Relaxed structures from a DFT study of EtSH adsorbed on bare wurtzite ZnO(10-10)

They can include metastable forms and reference structures, such as a clean host or a free molecule. Learned potentials proposed many of the starting structures, and made any amorphous part.

A slab (C2H6O64SZn64), relaxed in r2SCAN+rVV10 with the first 64 atoms held:
137
Lattice="12.9027 0 0 0 10.3924 0 0 0 30" pbc="T T F"
O 1.611 1.972 5
O 4.837 1.972 5
O 8.062 1.972 5
O 11.288 1.972 5
O 1.611 7.168 5
O 4.837 7.168 5
O 8.062 7.168 5
O 11.288 7.168 5
Zn 1.607 0.163 5.344
Zn 4.833 0.163 5.344
Zn 8.059 0.163 5.344
Zn 11.284 0.163 5.344
Zn 1.607 5.359 5.344
Zn 4.833 5.359 5.344
Zn 8.059 5.359 5.344
Zn 11.284 5.359 5.344
Zn 3.224 2.578 5.815
Zn 6.45 2.578 5.815
Zn 9.675 2.578 5.815
Zn 12.901 2.578 5.815
Zn 3.224 7.774 5.815
Zn 6.45 7.774 5.815
Zn 9.675 7.774 5.815
Zn 12.901 7.774 5.815
O 3.22 4.541 5.964
O 6.446 4.541 5.964
O 9.671 4.541 5.964
O 12.897 4.541 5.964
O 3.22 9.737 5.964
O 6.446 9.737 5.964
O 9.671 9.737 5.964
O 12.897 9.737 5.964
O 0.003 1.941 7.765
O 3.228 1.941 7.765
O 6.454 1.941 7.765
O 9.68 1.941 7.765
O 0.003 7.137 7.765
O 3.228 7.137 7.765
O 6.454 7.137 7.765
O 9.68 7.137 7.765
Zn -0.001 5.179 7.878
Zn 3.225 5.179 7.878
Zn 6.45 5.179 7.878
Zn 9.676 5.179 7.878
Zn -0.001 10.376 7.878
Zn 3.225 10.376 7.878
Zn 6.45 10.376 7.878
Zn 9.676 10.376 7.878
Zn 1.616 2.556 8.675
Zn 4.841 2.556 8.675
Zn 8.067 2.556 8.675
Zn 11.293 2.556 8.675
Zn 1.616 7.752 8.675
Zn 4.841 7.752 8.675
Zn 8.067 7.752 8.675
Zn 11.293 7.752 8.675
O 1.612 4.53 8.758
O 4.838 4.53 8.758
O 8.064 4.53 8.758
O 11.289 4.53 8.758
O 1.612 9.726 8.758
O 4.838 9.726 8.758
O 8.064 9.726 8.758
O 11.289 9.726 8.758
O 11.288 1.934 10.55
O 1.595 1.939 10.564
O 4.837 1.935 10.568
O 8.092 1.941 10.572
Zn 4.838 5.149 10.643
Zn 1.631 5.153 10.634
Zn 8.052 5.15 10.637
Zn 11.286 5.155 10.635
O 1.625 7.132 10.558
O 4.84 7.128 10.559
O 8.058 7.131 10.559
O 11.287 7.136 10.563
Zn 1.613 10.365 10.632
Zn 4.839 10.354 10.646
Zn 8.068 10.365 10.636
Zn 11.288 10.368 10.622
Zn 6.465 2.571 11.446
Zn 0.009 7.753 11.432
Zn 3.233 7.782 11.442
Zn 6.449 7.784 11.44
Zn 9.669 7.763 11.437
Zn 3.211 2.571 11.454
Zn 9.716 2.595 11.501
Zn 12.872 2.607 11.476
O 0.009 4.565 11.519
O 9.669 4.554 11.528
O 12.891 9.716 11.542
O 3.23 4.532 11.554
O 6.447 4.531 11.55
O 3.219 9.741 11.561
O 6.459 9.742 11.56
O 9.691 9.726 11.56
O 12.868 1.976 13.337
Zn 9.613 0.044 13.424
Zn 0.065 0.054 13.389
O 3.211 1.942 13.374
O 6.46 1.941 13.367
O 9.717 1.971 13.385
O 0.024 7.115 13.352
O 3.23 7.132 13.352
O 6.446 7.135 13.35
O 9.658 7.12 13.357
Zn 0 5.103 13.473
Zn 9.684 5.11 13.481
Zn 3.22 5.159 13.502
Zn 6.446 5.165 13.495
Zn 3.221 10.374 13.513
Zn 6.455 10.373 13.517
Zn 1.576 2.738 14.02
Zn 4.837 2.755 13.972
Zn 8.089 2.756 13.988
Zn 11.294 7.786 13.975
Zn 1.627 7.946 13.972
Zn 8.051 7.942 13.981
Zn 4.838 7.951 13.975
O 11.293 4.537 14.261
O 1.616 4.564 14.328
O 4.836 4.565 14.318
O 8.056 4.573 14.313
O 11.298 9.683 14.281
O 1.582 9.758 14.316
O 4.836 9.761 14.323
O 8.085 9.753 14.323
Zn 11.293 2.658 14.507
H 11.364 10.167 15.172
H 0.963 1.158 15.868
S 11.505 1.424 16.388
H 0.608 2.75 16.617
C 0.408 1.675 16.663
C 0.835 1.112 18.006
H 0.636 0.041 18.053
H 1.905 1.268 18.161
H 0.293 1.596 18.819

A slab (C2H6O64SZn64), relaxed in r2SCAN+rVV10 with the first 64 atoms held:
137
Lattice="12.9027 0 0 0 10.3924 0 0 0 30" pbc="T T F"
O 1.611 1.972 5
O 4.837 1.972 5
O 8.062 1.972 5
O 11.288 1.972 5
O 1.611 7.168 5
O 4.837 7.168 5
O 8.062 7.168 5
O 11.288 7.168 5
Zn 1.607 0.163 5.344
Zn 4.833 0.163 5.344
Zn 8.059 0.163 5.344
Zn 11.284 0.163 5.344
Zn 1.607 5.359 5.344
Zn 4.833 5.359 5.344
Zn 8.059 5.359 5.344
Zn 11.284 5.359 5.344
Zn 3.224 2.578 5.815
Zn 6.45 2.578 5.815
Zn 9.675 2.578 5.815
Zn 12.901 2.578 5.815
Zn 3.224 7.774 5.815
Zn 6.45 7.774 5.815
Zn 9.675 7.774 5.815
Zn 12.901 7.774 5.815
O 3.22 4.541 5.964
O 6.446 4.541 5.964
O 9.671 4.541 5.964
O 12.897 4.541 5.964
O 3.22 9.737 5.964
O 6.446 9.737 5.964
O 9.671 9.737 5.964
O 12.897 9.737 5.964
O 0.003 1.941 7.765
O 3.228 1.941 7.765
O 6.454 1.941 7.765
O 9.68 1.941 7.765
O 0.003 7.137 7.765
O 3.228 7.137 7.765
O 6.454 7.137 7.765
O 9.68 7.137 7.765
Zn -0.001 5.179 7.878
Zn 3.225 5.179 7.878
Zn 6.45 5.179 7.878
Zn 9.676 5.179 7.878
Zn -0.001 10.376 7.878
Zn 3.225 10.376 7.878
Zn 6.45 10.376 7.878
Zn 9.676 10.376 7.878
Zn 1.616 2.556 8.675
Zn 4.841 2.556 8.675
Zn 8.067 2.556 8.675
Zn 11.293 2.556 8.675
Zn 1.616 7.752 8.675
Zn 4.841 7.752 8.675
Zn 8.067 7.752 8.675
Zn 11.293 7.752 8.675
O 1.612 4.53 8.758
O 4.838 4.53 8.758
O 8.064 4.53 8.758
O 11.289 4.53 8.758
O 1.612 9.726 8.758
O 4.838 9.726 8.758
O 8.064 9.726 8.758
O 11.289 9.726 8.758
O 8.063 1.934 10.55
O 1.612 1.935 10.568
O 4.867 1.941 10.573
O 11.273 1.939 10.564
Zn 1.613 5.149 10.642
Zn 4.827 5.15 10.637
Zn 8.06 5.155 10.635
Zn 11.309 5.153 10.634
O 1.615 7.128 10.56
O 4.833 7.131 10.559
O 8.062 7.136 10.563
O 11.303 7.133 10.557
Zn 1.614 10.354 10.646
Zn 4.843 10.365 10.636
Zn 8.063 10.368 10.622
Zn 11.291 10.365 10.632
Zn 3.24 2.571 11.446
Zn 0.008 7.782 11.442
Zn 3.224 7.784 11.44
Zn 6.444 7.763 11.438
Zn 9.687 7.753 11.431
Zn 6.492 2.594 11.502
Zn 9.648 2.608 11.475
Zn 12.888 2.571 11.455
O 6.444 4.554 11.528
O 9.687 4.566 11.518
O 9.666 9.716 11.541
O 0.005 4.532 11.554
O 3.222 4.532 11.55
O 3.234 9.742 11.56
O 6.466 9.727 11.56
O 12.896 9.741 11.561
O 9.645 1.977 13.334
Zn 6.389 0.044 13.425
Zn 9.744 0.055 13.387
O 3.236 1.941 13.367
O 12.889 1.942 13.375
O 6.494 1.971 13.387
O 0.005 7.132 13.352
O 3.221 7.135 13.35
O 6.434 7.121 13.357
O 9.702 7.115 13.352
Zn 6.46 5.11 13.481
Zn 9.677 5.103 13.473
Zn 3.221 5.165 13.495
Zn 12.898 5.159 13.501
Zn 3.23 10.373 13.517
Zn 12.899 10.375 13.513
Zn 11.254 2.738 14.023
Zn 1.613 2.755 13.972
Zn 4.864 2.757 13.988
Zn 8.07 7.787 13.975
Zn 4.826 7.942 13.981
Zn 11.304 7.946 13.972
Zn 1.613 7.951 13.975
O 8.069 4.537 14.261
O 1.611 4.565 14.318
O 4.831 4.574 14.313
O 11.294 4.564 14.327
O 8.074 9.684 14.282
O 1.611 9.761 14.323
O 4.861 9.753 14.323
O 11.26 9.758 14.315
Zn 8.071 2.657 14.506
H 8.149 10.166 15.172
H 10.666 1.158 15.844
S 8.312 1.428 16.388
C 10.121 1.691 16.635
H 10.316 2.766 16.564
C 10.57 1.158 17.983
H 10.377 0.087 18.055
H 11.641 1.323 18.119
H 10.037 1.656 18.793

A slab (C2H6O64SZn64), relaxed in r2SCAN+rVV10 with the first 64 atoms held:
137
Lattice="12.9027 0 0 0 10.3924 0 0 0 30" pbc="T T F"
O 1.611 1.972 5
O 4.837 1.972 5
O 8.062 1.972 5
O 11.288 1.972 5
O 1.611 7.168 5
O 4.837 7.168 5
O 8.062 7.168 5
O 11.288 7.168 5
Zn 1.607 0.163 5.344
Zn 4.833 0.163 5.344
Zn 8.059 0.163 5.344
Zn 11.284 0.163 5.344
Zn 1.607 5.359 5.344
Zn 4.833 5.359 5.344
Zn 8.059 5.359 5.344
Zn 11.284 5.359 5.344
Zn 3.224 2.578 5.815
Zn 6.45 2.578 5.815
Zn 9.675 2.578 5.815
Zn 12.901 2.578 5.815
Zn 3.224 7.774 5.815
Zn 6.45 7.774 5.815
Zn 9.675 7.774 5.815
Zn 12.901 7.774 5.815
O 3.22 4.541 5.964
O 6.446 4.541 5.964
O 9.671 4.541 5.964
O 12.897 4.541 5.964
O 3.22 9.737 5.964
O 6.446 9.737 5.964
O 9.671 9.737 5.964
O 12.897 9.737 5.964
O 0.003 1.941 7.765
O 3.228 1.941 7.765
O 6.454 1.941 7.765
O 9.68 1.941 7.765
O 0.003 7.137 7.765
O 3.228 7.137 7.765
O 6.454 7.137 7.765
O 9.68 7.137 7.765
Zn -0.001 5.179 7.878
Zn 3.225 5.179 7.878
Zn 6.45 5.179 7.878
Zn 9.676 5.179 7.878
Zn -0.001 10.376 7.878
Zn 3.225 10.376 7.878
Zn 6.45 10.376 7.878
Zn 9.676 10.376 7.878
Zn 1.616 2.556 8.675
Zn 4.841 2.556 8.675
Zn 8.067 2.556 8.675
Zn 11.293 2.556 8.675
Zn 1.616 7.752 8.675
Zn 4.841 7.752 8.675
Zn 8.067 7.752 8.675
Zn 11.293 7.752 8.675
O 1.612 4.53 8.758
O 4.838 4.53 8.758
O 8.064 4.53 8.758
O 11.289 4.53 8.758
O 1.612 9.726 8.758
O 4.838 9.726 8.758
O 8.064 9.726 8.758
O 11.289 9.726 8.758
O 1.617 7.13 10.55
O 1.618 1.94 10.563
O 4.848 1.935 10.559
O 8.066 1.932 10.559
O 11.28 1.936 10.557
Zn 1.615 5.171 10.622
Zn 4.837 5.168 10.636
Zn 8.065 5.158 10.646
Zn 11.29 5.169 10.632
O 4.814 7.137 10.572
O 8.068 7.131 10.568
O 11.31 7.135 10.565
Zn 4.852 10.346 10.637
Zn 8.066 10.345 10.642
Zn 11.273 10.349 10.634
Zn 1.618 10.351 10.635
Zn 3.237 2.566 11.437
Zn 6.457 2.587 11.44
Zn 9.673 2.586 11.442
Zn 12.896 2.557 11.431
Zn 6.441 7.767 11.446
O 0.013 4.52 11.541
Zn 0.034 7.803 11.476
Zn 3.189 7.79 11.501
Zn 9.695 7.768 11.454
O 3.235 9.749 11.528
O 12.895 9.761 11.519
O 3.213 4.53 11.559
O 6.445 4.545 11.56
O 9.685 4.545 11.561
O 6.457 9.727 11.55
O 9.674 9.728 11.555
O 0.037 7.172 13.338
O 3.248 1.923 13.356
O 6.46 1.938 13.35
O 9.676 1.935 13.352
O 12.881 1.918 13.352
Zn 3.291 5.24 13.424
Zn 12.841 5.25 13.388
O 6.445 7.137 13.367
O 9.694 7.138 13.374
O 3.187 7.167 13.386
Zn 6.45 5.176 13.517
Zn 9.684 5.178 13.514
Zn 0.002 10.299 13.474
Zn 3.221 10.305 13.481
Zn 6.459 10.36 13.495
Zn 9.685 10.355 13.502
Zn 1.611 2.587 13.973
Zn 4.855 2.745 13.981
Zn 11.279 2.75 13.973
Zn 8.068 2.754 13.975
Zn 11.329 7.935 14.02
Zn 4.816 7.951 13.988
Zn 8.068 7.951 13.972
O 1.607 4.484 14.279
O 4.819 4.557 14.322
O 8.069 4.564 14.323
O 11.323 4.562 14.316
O 1.612 9.733 14.262
O 4.849 9.768 14.313
O 8.069 9.761 14.318
O 11.289 9.759 14.328
Zn 1.61 7.854 14.508
H 1.543 4.968 15.17
H 11.949 6.361 15.846
S 1.404 6.612 16.386
C 12.499 6.843 16.665
H 12.295 7.918 16.667
H 12.273 5.142 17.973
C 12.071 6.214 17.978
H 11 6.359 18.137
H 12.61 6.659 18.814

A slab (C2H6O64SZn64), relaxed in r2SCAN+rVV10 with the first 64 atoms held:
137
Lattice="12.9027 0 0 0 10.3924 0 0 0 30" pbc="T T F"
O 1.611 1.972 5
O 4.837 1.972 5
O 8.062 1.972 5
O 11.288 1.972 5
O 1.611 7.168 5
O 4.837 7.168 5
O 8.062 7.168 5
O 11.288 7.168 5
Zn 1.607 0.163 5.344
Zn 4.833 0.163 5.344
Zn 8.059 0.163 5.344
Zn 11.284 0.163 5.344
Zn 1.607 5.359 5.344
Zn 4.833 5.359 5.344
Zn 8.059 5.359 5.344
Zn 11.284 5.359 5.344
Zn 3.224 2.578 5.815
Zn 6.45 2.578 5.815
Zn 9.675 2.578 5.815
Zn 12.901 2.578 5.815
Zn 3.224 7.774 5.815
Zn 6.45 7.774 5.815
Zn 9.675 7.774 5.815
Zn 12.901 7.774 5.815
O 3.22 4.541 5.964
O 6.446 4.541 5.964
O 9.671 4.541 5.964
O 12.897 4.541 5.964
O 3.22 9.737 5.964
O 6.446 9.737 5.964
O 9.671 9.737 5.964
O 12.897 9.737 5.964
O 0.003 1.941 7.765
O 3.228 1.941 7.765
O 6.454 1.941 7.765
O 9.68 1.941 7.765
O 0.003 7.137 7.765
O 3.228 7.137 7.765
O 6.454 7.137 7.765
O 9.68 7.137 7.765
Zn -0.001 5.179 7.878
Zn 3.225 5.179 7.878
Zn 6.45 5.179 7.878
Zn 9.676 5.179 7.878
Zn -0.001 10.376 7.878
Zn 3.225 10.376 7.878
Zn 6.45 10.376 7.878
Zn 9.676 10.376 7.878
Zn 1.616 2.556 8.675
Zn 4.841 2.556 8.675
Zn 8.067 2.556 8.675
Zn 11.293 2.556 8.675
Zn 1.616 7.752 8.675
Zn 4.841 7.752 8.675
Zn 8.067 7.752 8.675
Zn 11.293 7.752 8.675
O 1.612 4.53 8.758
O 4.838 4.53 8.758
O 8.064 4.53 8.758
O 11.289 4.53 8.758
O 1.612 9.726 8.758
O 4.838 9.726 8.758
O 8.064 9.726 8.758
O 11.289 9.726 8.758
O 11.293 7.13 10.55
O 1.624 1.933 10.557
O 4.839 1.933 10.559
O 8.055 1.936 10.557
O 11.292 1.94 10.563
Zn 1.613 5.169 10.635
Zn 4.841 5.16 10.646
Zn 8.066 5.172 10.633
Zn 11.29 5.172 10.622
O 1.591 7.137 10.571
O 4.843 7.132 10.569
O 8.09 7.138 10.569
Zn 1.625 10.345 10.637
Zn 4.837 10.346 10.641
Zn 8.05 10.348 10.634
Zn 11.293 10.351 10.634
Zn 0.012 2.563 11.432
Zn 3.231 2.587 11.44
Zn 6.447 2.588 11.439
Zn 9.668 2.566 11.429
Zn 3.215 7.767 11.45
Zn 6.471 7.77 11.454
Zn 9.715 7.796 11.494
Zn 12.868 7.791 11.495
O 6.446 9.73 11.549
O 0.007 9.751 11.53
O 9.671 9.755 11.518
O 3.221 4.546 11.56
O 6.461 4.547 11.562
O 9.688 4.529 11.552
O 12.891 4.526 11.55
O 3.23 9.728 11.552
O 0.027 1.916 13.35
O 6.447 1.942 13.349
O 9.649 1.922 13.346
O 3.233 1.936 13.35
Zn 0.068 5.24 13.409
Zn 9.616 5.256 13.406
O 3.217 7.139 13.371
O 6.469 7.141 13.374
O 9.731 7.179 13.367
O 12.863 7.166 13.373
Zn 3.225 5.179 13.517
Zn 6.459 5.181 13.514
Zn 9.674 10.303 13.465
Zn 12.895 10.298 13.483
Zn 3.226 10.357 13.497
Zn 6.45 10.361 13.492
Zn 11.29 2.575 13.96
Zn 1.628 2.746 13.976
Zn 4.838 2.757 13.973
Zn 8.051 2.757 13.97
Zn 1.584 7.942 14.003
Zn 8.101 7.932 14.033
Zn 4.842 7.954 13.97
O 11.286 4.472 14.267
O 1.592 4.557 14.314
O 4.844 4.566 14.325
O 8.095 4.567 14.328
O 11.279 9.75 14.277
O 1.619 9.762 14.318
O 4.84 9.764 14.318
O 8.055 9.769 14.309
Zn 11.298 7.871 14.523
H 11.285 4.939 15.165
H 8.503 6.39 16.002
H 8.843 8.164 16.194
S 11.518 6.578 16.367
C 8.757 7.195 16.704
C 10.056 6.884 17.429
H 7.93 7.289 17.414
H 9.941 5.985 18.036
H 10.314 7.705 18.098

A slab (C2H6O64SZn64), relaxed in r2SCAN+rVV10 with the first 64 atoms held:
137
Lattice="12.9027 0 0 0 10.3924 0 0 0 30" pbc="T T F"
O 1.611 1.972 5
O 4.837 1.972 5
O 8.062 1.972 5
O 11.288 1.972 5
O 1.611 7.168 5
O 4.837 7.168 5
O 8.062 7.168 5
O 11.288 7.168 5
Zn 1.607 0.163 5.344
Zn 4.833 0.163 5.344
Zn 8.059 0.163 5.344
Zn 11.284 0.163 5.344
Zn 1.607 5.359 5.344
Zn 4.833 5.359 5.344
Zn 8.059 5.359 5.344
Zn 11.284 5.359 5.344
Zn 3.224 2.578 5.815
Zn 6.45 2.578 5.815
Zn 9.675 2.578 5.815
Zn 12.901 2.578 5.815
Zn 3.224 7.774 5.815
Zn 6.45 7.774 5.815
Zn 9.675 7.774 5.815
Zn 12.901 7.774 5.815
O 3.22 4.541 5.964
O 6.446 4.541 5.964
O 9.671 4.541 5.964
O 12.897 4.541 5.964
O 3.22 9.737 5.964
O 6.446 9.737 5.964
O 9.671 9.737 5.964
O 12.897 9.737 5.964
O 0.003 1.941 7.765
O 3.228 1.941 7.765
O 6.454 1.941 7.765
O 9.68 1.941 7.765
O 0.003 7.137 7.765
O 3.228 7.137 7.765
O 6.454 7.137 7.765
O 9.68 7.137 7.765
Zn -0.001 5.179 7.878
Zn 3.225 5.179 7.878
Zn 6.45 5.179 7.878
Zn 9.676 5.179 7.878
Zn -0.001 10.376 7.878
Zn 3.225 10.376 7.878
Zn 6.45 10.376 7.878
Zn 9.676 10.376 7.878
Zn 1.616 2.556 8.675
Zn 4.841 2.556 8.675
Zn 8.067 2.556 8.675
Zn 11.293 2.556 8.675
Zn 1.616 7.752 8.675
Zn 4.841 7.752 8.675
Zn 8.067 7.752 8.675
Zn 11.293 7.752 8.675
O 1.612 4.53 8.758
O 4.838 4.53 8.758
O 8.064 4.53 8.758
O 11.289 4.53 8.758
O 1.612 9.726 8.758
O 4.838 9.726 8.758
O 8.064 9.726 8.758
O 11.289 9.726 8.758
O 1.613 7.13 10.55
O 1.614 1.94 10.563
O 4.851 1.936 10.557
O 8.066 1.933 10.559
O 11.282 1.933 10.557
Zn 1.614 5.172 10.622
Zn 4.838 5.171 10.633
Zn 8.064 5.159 10.646
Zn 11.29 5.169 10.635
O 4.816 7.138 10.569
O 8.063 7.132 10.569
O 11.315 7.136 10.571
Zn 4.855 10.348 10.635
Zn 8.067 10.346 10.641
Zn 11.279 10.344 10.637
Zn 1.611 10.351 10.634
Zn 3.237 2.566 11.429
Zn 6.459 2.587 11.439
Zn 9.674 2.586 11.44
Zn 12.894 2.563 11.432
Zn 9.691 7.767 11.45
Zn 0.038 7.791 11.495
Zn 3.191 7.795 11.494
Zn 6.435 7.769 11.455
O 6.458 9.73 11.549
O 3.233 9.755 11.518
O 12.897 9.75 11.53
O 0.013 4.526 11.55
O 3.216 4.528 11.551
O 6.443 4.546 11.562
O 9.683 4.545 11.56
O 9.674 9.727 11.552
O 3.256 1.921 13.346
O 6.458 1.941 13.349
O 9.673 1.936 13.35
O 12.879 1.916 13.35
Zn 12.836 5.24 13.409
Zn 3.288 5.255 13.405
O 6.436 7.14 13.374
O 9.688 7.138 13.37
O 0.043 7.166 13.373
O 3.175 7.178 13.367
Zn 6.446 5.18 13.514
Zn 9.679 5.178 13.516
Zn 0.01 10.298 13.483
Zn 3.231 10.302 13.465
Zn 6.455 10.36 13.492
Zn 9.679 10.357 13.497
Zn 1.615 2.573 13.96
Zn 11.277 2.746 13.976
Zn 4.855 2.756 13.969
Zn 8.067 2.757 13.972
Zn 4.804 7.931 14.034
Zn 11.322 7.941 14.003
Zn 8.063 7.953 13.97
O 1.619 4.471 14.267
O 4.809 4.566 14.328
O 8.061 4.565 14.325
O 11.313 4.557 14.315
O 1.626 9.75 14.277
O 4.85 9.768 14.31
O 8.065 9.763 14.319
O 11.286 9.761 14.318
Zn 1.608 7.87 14.523
H 1.62 4.938 15.165
H 4.402 6.374 16.001
H 4.074 8.151 16.194
S 1.389 6.578 16.367
C 4.154 7.181 16.703
C 2.852 6.88 17.428
H 4.981 7.269 17.413
H 2.961 5.982 18.038
H 2.598 7.704 18.095

A slab (C2H6O64SZn64), relaxed in r2SCAN+rVV10 with the first 64 atoms held:
137
Lattice="12.9027 0 0 0 10.3924 0 0 0 30" pbc="T T F"
O 1.611 1.972 5
O 4.837 1.972 5
O 8.062 1.972 5
O 11.288 1.972 5
O 1.611 7.168 5
O 4.837 7.168 5
O 8.062 7.168 5
O 11.288 7.168 5
Zn 1.607 0.163 5.344
Zn 4.833 0.163 5.344
Zn 8.059 0.163 5.344
Zn 11.284 0.163 5.344
Zn 1.607 5.359 5.344
Zn 4.833 5.359 5.344
Zn 8.059 5.359 5.344
Zn 11.284 5.359 5.344
Zn 3.224 2.578 5.815
Zn 6.45 2.578 5.815
Zn 9.675 2.578 5.815
Zn 12.901 2.578 5.815
Zn 3.224 7.774 5.815
Zn 6.45 7.774 5.815
Zn 9.675 7.774 5.815
Zn 12.901 7.774 5.815
O 3.22 4.541 5.964
O 6.446 4.541 5.964
O 9.671 4.541 5.964
O 12.897 4.541 5.964
O 3.22 9.737 5.964
O 6.446 9.737 5.964
O 9.671 9.737 5.964
O 12.897 9.737 5.964
O 0.003 1.941 7.765
O 3.228 1.941 7.765
O 6.454 1.941 7.765
O 9.68 1.941 7.765
O 0.003 7.137 7.765
O 3.228 7.137 7.765
O 6.454 7.137 7.765
O 9.68 7.137 7.765
Zn -0.001 5.179 7.878
Zn 3.225 5.179 7.878
Zn 6.45 5.179 7.878
Zn 9.676 5.179 7.878
Zn -0.001 10.376 7.878
Zn 3.225 10.376 7.878
Zn 6.45 10.376 7.878
Zn 9.676 10.376 7.878
Zn 1.616 2.556 8.675
Zn 4.841 2.556 8.675
Zn 8.067 2.556 8.675
Zn 11.293 2.556 8.675
Zn 1.616 7.752 8.675
Zn 4.841 7.752 8.675
Zn 8.067 7.752 8.675
Zn 11.293 7.752 8.675
O 1.612 4.53 8.758
O 4.838 4.53 8.758
O 8.064 4.53 8.758
O 11.289 4.53 8.758
O 1.612 9.726 8.758
O 4.838 9.726 8.758
O 8.064 9.726 8.758
O 11.289 9.726 8.758
O 1.614 1.927 10.55
O 4.822 1.942 10.568
O 8.066 1.932 10.559
O 11.308 1.937 10.563
Zn 4.842 5.15 10.64
Zn 1.61 5.152 10.639
Zn 8.067 5.154 10.642
Zn 11.289 5.15 10.641
O 1.612 7.128 10.556
O 4.845 7.127 10.557
O 8.066 7.13 10.561
O 11.289 7.127 10.558
Zn 1.606 10.352 10.635
Zn 4.838 10.363 10.634
Zn 8.065 10.35 10.643
Zn 11.297 10.357 10.644
Zn 6.447 2.581 11.429
Zn 9.688 2.577 11.432
Zn 0 7.767 11.441
Zn 3.227 7.76 11.434
Zn 6.453 7.782 11.435
Zn 9.681 7.781 11.437
Zn 0.028 2.584 11.471
Zn 3.196 2.591 11.472
O 3.227 4.549 11.544
O 12.901 4.544 11.547
O 3.226 9.722 11.536
O 6.455 4.539 11.554
O 9.677 4.536 11.556
O 0.004 9.726 11.561
O 6.446 9.741 11.558
O 9.68 9.739 11.556
O 6.456 1.945 13.348
O 9.68 1.946 13.35
O 0.024 1.955 13.355
O 3.204 1.956 13.362
O 0.008 7.121 13.354
O 3.222 7.13 13.351
O 9.681 7.143 13.352
O 6.449 7.153 13.353
Zn 3.222 10.389 13.436
Zn 0.006 0 13.497
Zn 0.026 5.14 13.499
Zn 3.202 5.147 13.494
Zn 6.449 5.185 13.497
Zn 9.686 5.176 13.502
Zn 6.444 10.375 13.504
Zn 9.682 10.375 13.506
Zn 4.832 2.765 13.932
Zn 8.069 2.777 13.949
Zn 11.308 2.76 13.946
Zn 1.611 7.962 13.954
Zn 4.828 7.966 13.953
Zn 8.07 7.966 13.96
Zn 11.303 7.955 13.957
Zn 1.616 2.651 14.31
O 1.617 4.531 14.324
O 4.838 4.574 14.312
O 8.064 4.582 14.319
O 11.296 4.567 14.322
O 1.63 9.77 14.329
O 4.816 9.777 14.329
O 8.06 9.773 14.325
O 11.3 9.763 14.319
H 3.372 0.307 16.018
H 4.084 2.818 16.166
S 1.426 1.568 16.437
C 3.115 0.983 16.835
H 5.133 1.679 17.042
C 4.125 2.099 16.993
H 1.462 2.686 17.19
H 3.03 0.389 17.746
H 3.953 2.677 17.903
